Relaxed crystal structures

Ru3O8 (P21/c), relaxed in r2SCAN:
{"group": "P2_1/c", "cell": {"a": 9.552, "b": 4.746, "c": 5.218, "beta": 96.66}, "sites": [["Ru", "2a", 0, 0, 0], ["Ru", "4e", 0.3613, 0.0047, 0.1351], ["O", "4e", 0.0523, 0.1884, 0.7055], ["O", "4e", 0.1863, 0.8438, 0.0626], ["O", "4e", 0.3135, 0.1837, 0.4241], ["O", "4e", 0.5619, 0.1687, 0.1713]]}

Ru3O8 (P21/c), relaxed in r2SCAN+U:
{"group": "P2_1/c", "cell": {"a": 9.565, "b": 4.753, "c": 5.258, "beta": 96.69}, "sites": [["Ru", "2a", 0, 0, 0], ["Ru", "4e", 0.3623, 0.0059, 0.1333], ["O", "4e", 0.0516, 0.188, 0.6984], ["O", "4e", 0.1862, 0.8466, 0.0628], ["O", "4e", 0.3117, 0.1811, 0.4235], ["O", "4e", 0.5611, 0.1696, 0.1704]]}

SrRu4O12 (Im-3), relaxed in r2SCAN:
{"group": "Im-3", "cell": {"a": 7.395}, "sites": [["Sr", "2a", 0, 0, 0], ["Ru", "8c", 0.25, 0.25, 0.25], ["O", "24g", 0, 0.1993, 0.2879]]}

SrRu3O9 (P-3m1), relaxed in r2SCAN:
{"group": "P-3m1", "cell": {"a": 9.021, "c": 5.257}, "sites": [["Sr", "2d", "1/3", "2/3", 0.0018], ["Ru", "6h", 0.3318, 0, 0.5], ["O", "6i", 0.1317, 0.8683, 0.305], ["O", "6i", 0.4621, 0.5379, 0.2983], ["O", "6i", 0.7923, 0.2077, 0.3017]]}

Ru3O8 (Cmmm), relaxed in r2SCAN:
{"group": "Cmmm", "cell": {"a": 6.33, "b": 6.628, "c": 6.013}, "sites": [["Ru", "2a", 0, 0, 0], ["Ru", "4l", 0, 0.5, 0.2531], ["O", "4i", 0, 0.2927, 0], ["O", "4j", 0, 0.3245, 0.5], ["O", "8o", 0.215, 0, 0.2173]]}

Ru3O8 (P21/c), relaxed in r2SCAN:
{"group": "P2_1/c", "cell": {"a": 5.554, "b": 4.651, "c": 9.941, "beta": 95.75}, "sites": [["Ru", "2a", 0, 0, 0], ["Ru", "4e", 0.735, 0.0047, 0.2608], ["O", "4e", 0.2023, 0.2802, 0.0902], ["O", "4e", 0.9914, 0.281, 0.3297], ["O", "4e", 0.4976, 0.7312, 0.1829], ["O", "4e", 0.7408, 0.3477, 0.5888]]}

Ru3O8 (Pmna), relaxed in r2SCAN:
{"group": "Pmna", "cell": {"a": 11.451, "b": 4.627, "c": 4.374}, "sites": [["Ru", "2a", 0, 0, 0], ["Ru", "4f", 0.3628, 0.5, 0], ["O", "4g", 0.25, 0.3333, 0.25], ["O", "4h", 0, 0.3287, 0.2737], ["O", "8i", 0.1165, 0.1893, 0.7627]]}
